Relaxed structures: Pnma BeAl2O4(010) on F-43m CdTe(100)

2 cells of BeAl2O4(010) on 4 of CdTe(100), with [001] along [01-1]; the film is strained by +4.5% and −1.6% in the plane and −0.3% along its normal. The learned potential PET-MAD placed the film on the substrate, for up to three pairs of terminations. DFT then relaxed up to 6 Å on each side of the interface, with the rest of the substrate held and the rest of the film rigid, and the same atoms of each slab alone.

The interface (48 Al, 24 Be, 28 Cd, 96 O and 28 Te atoms), relaxed in r2SCAN+rVV10:
224
Lattice="0 9.2304 0 -9.2304 0 0 0 0 51.84" pbc="T T F"
Cd -6.926 2.304 6.769
Te -4.296 2.308 6.801
Te -0.323 2.311 6.805
Te -8.912 6.923 6.801
Te -4.938 6.926 6.805
Cd -2.311 6.919 6.769
Cd -4.615 0.003 8.485
Cd 0 0.001 8.481
Cd -4.615 4.616 8.481
Cd 0 4.618 8.485
Te -6.925 0.015 10.131
Te -6.922 4.602 10.131
Te -2.309 4.63 10.131
Te -2.307 9.217 10.131
Cd -6.923 2.308 11.756
Cd -2.308 2.308 11.756
Cd -6.923 6.923 11.756
Cd -2.308 6.923 11.756
Te -4.615 2.308 13.388
Te 0 2.308 13.388
Te -4.615 6.923 13.388
Te 0 6.923 13.388
Cd -4.615 0 15.02
Cd 0 0 15.02
Cd -4.615 4.615 15.02
Cd 0 4.615 15.02
Te -6.923 0 16.651
Te -2.308 0 16.651
Te -6.923 4.615 16.651
Te -2.308 4.615 16.651
Cd -6.923 2.308 18.283
Cd -2.308 2.308 18.283
Cd -6.923 6.923 18.283
Cd -2.308 6.923 18.283
Te -4.615 2.308 19.915
Te 0 2.308 19.915
Te -4.615 6.923 19.915
Te 0 6.923 19.915
Cd -4.615 0 21.547
Cd 0 0 21.547
Cd -4.615 4.615 21.547
Cd 0 4.615 21.547
Te -6.933 0.071 23.127
Te -6.952 4.777 23.084
Te -2.267 4.536 23.233
Te -2.27 9.147 23.242
Cd -7.212 2.483 24.596
Cd -7.234 7.012 24.777
Cd -2.057 2.206 24.934
Cd -2.097 6.814 24.948
Te -4.682 2.748 26.067
Te -4.728 6.963 26.156
Cd -5.826 0.302 26.622
Te -9.001 1.874 26.649
Te -9.142 6.883 26.757
Cd -8.134 4.379 27.505
Al -4.819 3.077 28.732
O -6.221 4.226 28.727
O -6.08 8.819 28.695
Al -4.758 7.586 28.753
O -3.261 2.022 28.903
O -3.206 6.594 28.943
Be -3.922 1.041 29.976
O -5.456 1.831 30.024
O -8.48 4.374 30.021
Be -3.888 5.652 30.031
Al -6.779 0.488 30.124
O -0.765 2.095 30.116
O -3.917 4.052 30.079
O -5.42 6.436 30.067
O -0.749 6.713 30.124
O -3.871 8.656 30.075
O -8.444 8.989 30.057
Al -2.34 2.891 30.243
Al -6.778 5.148 30.195
Be -8.693 2.874 30.312
Be -8.67 7.498 30.26
Al -2.314 7.518 30.26
O -7.816 6.511 31.232
Al -0.162 0.743 31.259
O -7.836 1.919 31.261
Al -0.183 5.369 31.263
O -3.311 1.815 31.408
Al -4.783 2.994 31.439
O -3.29 6.437 31.434
Al -4.759 7.624 31.449
O -1.674 4.171 31.491
O -1.659 8.789 31.502
O -6.24 4.16 31.59
O -6.224 8.779 31.569
Be -5.579 0.388 32.827
Al -2.64 0.713 32.805
O -0.952 1.678 32.769
O -5.593 2.006 32.798
Al -7.281 2.965 32.797
Be -0.967 3.316 32.776
O -8.741 4.113 32.751
O -4.112 4.177 32.806
Be -5.575 5.001 32.837
Al -2.643 5.325 32.815
O -0.947 6.293 32.772
O -5.591 6.623 32.799
Al -7.273 7.587 32.795
Be -0.959 7.934 32.782
O -8.732 8.722 32.767
O -4.109 8.796 32.809
Al -0.125 0.686 34.148
Al -4.74 2.994 34.148
O -1.632 4.116 34.067
O -6.248 4.179 34.066
Al -0.125 5.302 34.148
Al -4.74 7.609 34.148
O -1.632 8.731 34.067
O -6.248 8.794 34.066
O -3.233 1.809 34.23
O -7.848 1.871 34.229
O -3.233 6.424 34.23
O -7.848 6.487 34.229
Al -6.83 0.659 35.509
Be -3.881 0.983 35.51
O -5.367 1.807 35.51
O -0.752 1.873 35.51
Be -8.496 2.697 35.509
Al -2.215 3.021 35.51
O -3.907 3.973 35.509
O -8.522 4.322 35.509
Al -6.83 5.274 35.509
Be -3.881 5.598 35.51
O -5.367 6.422 35.51
O -0.752 6.489 35.51
Be -8.496 7.312 35.509
Al -2.215 7.636 35.51
O -3.907 8.588 35.509
O -8.522 8.937 35.509
O -3.233 1.808 36.79
O -7.848 1.871 36.789
O -3.233 6.423 36.79
O -7.848 6.487 36.789
Al -0.125 0.686 36.871
Al -4.74 2.994 36.871
Al -0.125 5.301 36.871
Al -4.74 7.609 36.871
O -1.632 4.116 36.952
O -6.247 4.179 36.952
O -1.632 8.731 36.952
O -6.247 8.794 36.952
Be -5.6 0.389 38.232
Al -2.65 0.714 38.233
O -0.957 1.666 38.232
O -5.573 2.014 38.232
Al -7.265 2.966 38.232
Be -0.984 3.291 38.233
O -8.728 4.114 38.233
O -4.112 4.181 38.233
Be -5.6 5.004 38.232
Al -2.65 5.329 38.233
O -0.957 6.281 38.232
O -5.573 6.629 38.232
Al -7.265 7.581 38.232
Be -0.984 7.906 38.233
O -8.728 8.73 38.233
O -4.112 8.796 38.233
O -1.632 4.116 39.512
O -6.248 4.179 39.512
O -1.632 8.731 39.512
O -6.248 8.794 39.512
Al -0.125 0.686 39.594
Al -4.74 2.994 39.594
Al -0.125 5.302 39.594
Al -4.74 7.609 39.594
O -3.233 1.809 39.675
O -7.848 1.871 39.675
O -3.233 6.424 39.675
O -7.848 6.487 39.675
O -0.761 1.87 40.926
Be -8.507 2.687 40.915
Al -2.237 3.017 40.935
O -8.507 4.306 40.933
O -0.761 6.485 40.926
Be -8.507 7.302 40.915
Al -2.237 7.632 40.935
O -8.507 8.921 40.933
Al -6.805 0.65 40.964
Be -3.911 1.011 40.959
O -5.363 1.805 40.97
O -3.912 3.986 40.98
Al -6.805 5.265 40.964
Be -3.911 5.626 40.959
O -5.363 6.42 40.97
O -3.912 8.601 40.98
Al -0.104 0.684 42.247
O -7.872 1.843 42.174
O -3.216 1.857 42.247
Al -0.104 5.299 42.247
O -7.872 6.458 42.174
O -3.216 6.472 42.247
O -1.576 4.123 42.355
O -1.576 8.738 42.355
Al -4.709 3.061 42.493
O -6.243 4.225 42.491
Al -4.709 7.676 42.493
O -6.243 8.84 42.491
Be -5.401 0.571 43.469
Al -2.542 0.607 43.5
Be -5.401 5.186 43.469
Al -2.542 5.222 43.5
O -1 1.75 43.619
O -1 6.365 43.619
O -5.638 2.059 43.7
Al -7.324 2.734 43.663
Be -0.933 3.356 43.748
O -8.644 4.106 43.667
O -4.093 4.395 43.675
O -5.638 6.674 43.7
Al -7.324 7.349 43.663
Be -0.933 7.971 43.748
O -8.644 8.721 43.667
O -4.093 9.01 43.675
Al -0.047 0.756 44.847
Al -0.047 5.371 44.847
O -1.54 4.358 44.898
O -1.54 8.973 44.898
O -8.01 1.871 45.082
O -8.01 6.486 45.082

The strained slab of Pnma BeAl2O4(010) alone (48 Al, 24 Be and 96 O atoms), relaxed in r2SCAN+rVV10:
168
Lattice="0 9.2304 0 -9.2304 0 0 0 0 30.24" pbc="T T F"
O -6.063 4.189 6.907
O -6.063 8.805 6.907
O -3.313 2.053 7.094
Al -4.806 3.066 7.138
O -3.313 6.669 7.094
Al -4.806 7.681 7.137
Be -3.924 1.052 8.241
Be -3.924 5.668 8.241
Al -6.757 0.427 8.323
O -5.439 1.807 8.327
O -0.76 2.092 8.32
O -8.441 4.371 8.294
Al -6.757 5.043 8.323
O -5.439 6.423 8.327
O -0.76 6.707 8.32
O -8.441 8.986 8.294
O -3.856 4.063 8.374
O -3.856 8.678 8.374
Be -8.682 2.883 8.523
Al -2.31 2.913 8.488
Be -8.682 7.498 8.523
Al -2.31 7.528 8.488
Al -0.141 0.757 9.5
O -7.845 1.93 9.508
Al -0.141 5.372 9.5
O -7.845 6.545 9.508
O -3.279 1.82 9.636
O -3.279 6.435 9.636
Al -4.75 2.999 9.739
O -1.642 4.172 9.742
Al -4.75 7.614 9.739
O -1.642 8.787 9.742
O -6.214 4.157 9.818
O -6.214 8.772 9.818
O -0.945 1.685 11.013
Al -7.28 2.967 11.031
Be -0.944 3.325 11.029
O -8.724 4.123 11.02
O -0.945 6.3 11.013
Al -7.28 7.582 11.031
Be -0.944 7.941 11.029
O -8.724 8.738 11.02
Be -5.579 0.389 11.076
Al -2.62 0.714 11.057
O -5.577 2.006 11.057
O -4.094 4.183 11.065
Be -5.579 5.004 11.076
Al -2.62 5.329 11.057
O -5.577 6.622 11.057
O -4.094 8.799 11.065
O -1.622 4.122 12.317
O -6.238 4.185 12.317
O -1.622 8.737 12.317
O -6.238 8.801 12.317
Al -0.115 0.693 12.398
Al -4.73 3 12.398
Al -0.115 5.308 12.398
Al -4.73 7.615 12.398
O -3.223 1.815 12.48
O -7.838 1.878 12.48
O -3.223 6.43 12.48
O -7.838 6.493 12.48
Al -6.82 0.665 13.76
Be -3.87 0.99 13.76
O -5.357 1.813 13.76
O -0.742 1.88 13.76
Be -8.486 2.703 13.76
Al -2.204 3.028 13.76
O -3.897 3.98 13.76
O -8.512 4.328 13.759
Al -6.82 5.28 13.76
Be -3.87 5.605 13.76
O -5.357 6.428 13.76
O -0.742 6.495 13.76
Be -8.486 7.319 13.76
Al -2.204 7.643 13.76
O -3.897 8.595 13.76
O -8.512 8.944 13.759
O -3.223 1.815 15.04
O -7.838 1.878 15.039
O -3.223 6.43 15.04
O -7.838 6.493 15.039
Al -0.115 0.692 15.121
Al -4.73 3 15.121
Al -0.115 5.308 15.121
Al -4.73 7.616 15.121
O -1.622 4.122 15.203
O -6.237 4.185 15.202
O -1.622 8.738 15.203
O -6.237 8.8 15.202
Be -5.59 0.395 16.483
Al -2.64 0.72 16.483
O -0.947 1.672 16.483
O -5.563 2.02 16.483
Al -7.255 2.973 16.482
Be -0.974 3.297 16.483
O -8.718 4.121 16.483
O -4.102 4.187 16.483
Be -5.59 5.011 16.483
Al -2.64 5.335 16.483
O -0.947 6.287 16.483
O -5.563 6.636 16.483
Al -7.255 7.588 16.482
Be -0.974 7.913 16.483
O -8.718 8.736 16.483
O -4.102 8.802 16.483
Al -0.115 0.693 17.844
Al -4.73 3 17.844
O -1.622 4.122 17.763
O -6.238 4.185 17.762
Al -0.115 5.308 17.844
Al -4.73 7.615 17.844
O -1.622 8.737 17.763
O -6.238 8.801 17.762
O -3.223 1.815 17.926
O -7.838 1.878 17.926
O -3.223 6.43 17.926
O -7.838 6.493 17.926
Al -6.795 0.656 19.215
Be -3.901 1.018 19.21
O -5.353 1.812 19.22
O -0.751 1.876 19.176
Be -8.497 2.693 19.165
Al -2.227 3.023 19.185
O -3.902 3.992 19.23
O -8.497 4.312 19.183
Al -6.795 5.272 19.215
Be -3.901 5.633 19.21
O -5.353 6.427 19.22
O -0.751 6.491 19.176
Be -8.497 7.309 19.165
Al -2.227 7.638 19.185
O -3.902 8.608 19.23
O -8.497 8.927 19.183
O -7.862 1.849 20.424
O -7.862 6.464 20.424
Al -0.094 0.69 20.497
O -3.206 1.863 20.498
Al -0.094 5.305 20.497
O -3.206 6.478 20.498
O -1.566 4.13 20.606
O -1.566 8.745 20.606
Al -4.699 3.067 20.744
O -6.232 4.232 20.741
Al -4.699 7.683 20.744
O -6.232 8.847 20.741
Be -5.391 0.578 21.72
Be -5.391 5.193 21.72
Al -2.532 0.613 21.751
Al -2.532 5.228 21.751
O -0.989 1.756 21.869
Al -7.314 2.741 21.914
O -8.634 4.112 21.917
O -4.083 4.401 21.926
O -0.989 6.372 21.869
Al -7.314 7.356 21.914
O -8.634 8.727 21.917
O -4.083 9.017 21.926
O -5.628 2.065 21.95
Be -0.923 3.363 21.998
O -5.628 6.681 21.95
Be -0.923 7.978 21.998
Al -0.037 0.762 23.098
O -1.53 4.364 23.149
Al -0.037 5.377 23.098
O -1.53 8.98 23.149
O -8 1.878 23.332
O -8 6.493 23.332

The interface (48 Al, 24 Be, 28 Cd, 96 O and 28 Te atoms), relaxed in r2SCAN+rVV10:
224
Lattice="0 9.2304 0 -9.2304 0 0 0 0 56" pbc="T T F"
Te -0.024 2.299 7.142
Te -4.64 6.915 7.142
Cd -9.229 0.595 9.212
Cd -9.217 4.02 9.202
Cd -4.614 5.21 9.212
Cd -4.602 8.635 9.202
Te -6.919 0.006 10.726
Te -2.306 0.007 10.738
Te -6.921 4.622 10.738
Te -2.304 4.622 10.726
Cd -6.899 2.311 12.382
Cd -2.329 2.32 12.383
Cd -6.945 6.935 12.383
Cd -2.283 6.926 12.382
Te -4.615 2.308 14.004
Te 0 2.308 14.004
Te -4.615 6.923 14.004
Te 0 6.923 14.004
Cd -4.615 0 15.636
Cd 0 0 15.636
Cd -4.615 4.615 15.636
Cd 0 4.615 15.636
Te -6.923 0 17.267
Te -2.308 0 17.267
Te -6.923 4.615 17.267
Te -2.308 4.615 17.267
Cd -6.923 2.308 18.899
Cd -2.308 2.308 18.899
Cd -6.923 6.923 18.899
Cd -2.308 6.923 18.899
Te -4.615 2.308 20.531
Te 0 2.308 20.531
Te -4.615 6.923 20.531
Te 0 6.923 20.531
Cd -4.615 0 22.162
Cd 0 0 22.162
Cd -4.615 4.615 22.162
Cd 0 4.615 22.162
Te -6.923 0 23.794
Te -2.308 0 23.794
Te -6.923 4.615 23.794
Te -2.308 4.615 23.794
Cd -6.853 2.326 25.408
Cd -2.311 2.291 25.412
Cd -6.951 6.891 25.449
Cd -2.353 6.931 25.421
Te -9.205 2.176 27.003
Te -4.579 2.728 27.034
Te -0.06 6.625 27.059
Te -4.634 7.22 27.079
Cd -8.759 9.003 28.395
Cd -5.19 0.495 28.499
Cd -0.665 4.292 28.72
Cd -3.974 5.114 28.766
Te -6.959 9.028 30.395
Te -2.386 4.34 30.757
O -8.219 2.931 32.416
O -8.323 7.505 32.499
Al -6.965 1.747 32.562
O -5.486 5.435 32.597
O -5.388 0.786 32.695
Al -6.986 6.452 32.665
Be -6.094 4.409 33.748
O -7.584 0.548 33.843
O -1.365 3.139 33.822
Al -8.898 3.787 33.831
O -7.601 5.171 33.848
O -1.403 7.756 33.837
Be -6.053 9.044 33.82
O -2.907 0.869 33.875
O -6.028 2.807 33.865
O -2.934 5.465 33.855
O -6.032 7.434 33.901
Al -8.95 8.438 33.901
Al -4.465 1.682 34.041
Al -4.483 6.29 34.021
Be -1.6 1.648 34.064
Be -1.619 6.264 34.052
O -0.757 0.682 35.033
Al -2.296 4.139 35.041
O -0.789 5.32 35.047
Al -2.318 8.753 35.04
O -5.442 0.586 35.197
Al -6.919 1.766 35.238
O -5.449 5.191 35.153
O -8.38 2.918 35.342
O -3.805 2.943 35.278
Al -6.923 6.366 35.267
O -3.818 7.55 35.275
O -8.384 7.53 35.362
O -3.107 0.45 36.548
O -1.656 2.883 36.546
O -3.111 5.064 36.547
O -7.742 0.772 36.582
Al -0.205 1.73 36.569
Be -3.109 2.089 36.563
O -6.262 2.947 36.586
Be -7.741 3.764 36.603
Al -4.788 4.092 36.584
O -7.744 5.38 36.588
Al -0.218 6.347 36.565
Be -3.112 6.704 36.561
O -1.664 7.505 36.555
O -6.261 7.556 36.594
Be -7.741 8.382 36.611
Al -4.789 8.706 36.599
O -8.403 2.948 37.848
O -3.787 2.885 37.848
O -3.787 7.5 37.848
O -8.403 7.563 37.848
Al -6.895 1.763 37.929
Al -2.28 4.071 37.929
Al -6.895 6.378 37.929
Al -2.28 8.686 37.929
O -5.388 0.578 38.011
O -0.773 0.64 38.011
O -5.388 5.193 38.011
O -0.773 5.256 38.011
O -7.522 0.576 39.291
O -2.907 0.642 39.291
Be -1.421 1.466 39.291
Al -4.37 1.79 39.291
O -6.063 2.742 39.291
O -1.447 3.091 39.291
Al -8.985 4.043 39.291
Be -6.036 4.368 39.291
O -7.522 5.191 39.291
O -2.907 5.258 39.291
Be -1.421 6.081 39.291
Al -4.37 6.405 39.291
O -6.063 7.358 39.291
O -1.447 7.706 39.291
Al -8.985 8.658 39.291
Be -6.036 8.983 39.291
O -5.388 0.577 40.571
O -0.773 0.641 40.571
O -5.388 5.193 40.571
O -0.773 5.256 40.571
Al -6.895 1.763 40.653
O -8.403 2.948 40.733
O -3.787 2.885 40.734
Al -2.28 4.07 40.652
Al -6.895 6.378 40.653
O -3.787 7.5 40.734
O -8.403 7.563 40.733
Al -2.28 8.685 40.652
O -3.113 0.435 42.014
O -7.728 0.783 42.014
Al -0.19 1.735 42.014
Be -3.139 2.06 42.014
O -6.268 2.95 42.014
O -1.653 2.883 42.014
Be -7.755 3.773 42.014
Al -4.805 4.098 42.014
O -3.113 5.05 42.014
O -7.728 5.398 42.014
Al -0.19 6.351 42.014
Be -3.139 6.675 42.014
O -1.653 7.499 42.014
O -6.268 7.565 42.014
Be -7.755 8.388 42.014
Al -4.805 8.713 42.014
O -8.403 2.948 43.294
O -3.787 2.885 43.294
O -3.787 7.5 43.294
O -8.403 7.563 43.294
Al -6.895 1.763 43.375
Al -2.28 4.071 43.375
Al -6.895 6.378 43.375
Al -2.28 8.686 43.375
O -5.388 0.578 43.457
O -0.773 0.64 43.457
O -5.388 5.193 43.457
O -0.773 5.256 43.457
O -2.917 0.639 44.707
Be -1.432 1.456 44.697
Al -4.393 1.786 44.717
O -1.432 3.075 44.715
Al -8.96 4.034 44.746
Be -6.067 4.396 44.741
O -2.917 5.254 44.707
Be -1.432 6.071 44.697
Al -4.393 6.401 44.717
O -1.432 7.69 44.715
Al -8.96 8.649 44.746
Be -6.067 9.011 44.741
O -7.519 0.574 44.751
O -6.068 2.755 44.761
O -7.519 5.19 44.751
O -6.068 7.37 44.761
O -5.371 0.626 46.029
O -0.797 0.612 45.955
Al -2.26 4.068 46.028
O -5.371 5.241 46.029
O -0.797 5.227 45.955
Al -2.26 8.683 46.028
O -3.731 2.892 46.137
O -3.731 7.507 46.137
Al -6.864 1.83 46.275
O -8.398 2.994 46.272
Al -6.864 6.445 46.275
O -8.398 7.609 46.272
Be -7.556 3.955 47.251
Al -4.698 3.991 47.282
Be -7.556 8.571 47.251
Al -4.698 8.606 47.282
O -3.155 0.519 47.4
Al -0.249 1.503 47.445
O -1.569 2.875 47.448
O -3.155 5.134 47.4
Al -0.249 6.119 47.445
O -1.569 7.49 47.448
O -7.794 0.828 47.482
Be -3.089 2.125 47.529
O -6.248 3.164 47.457
O -7.794 5.443 47.482
Be -3.089 6.741 47.529
O -6.248 7.779 47.457
Al -2.203 4.14 48.629
Al -2.203 8.755 48.629
O -3.695 3.127 48.68
O -3.695 7.742 48.68
O -0.935 0.64 48.863
O -0.935 5.255 48.863
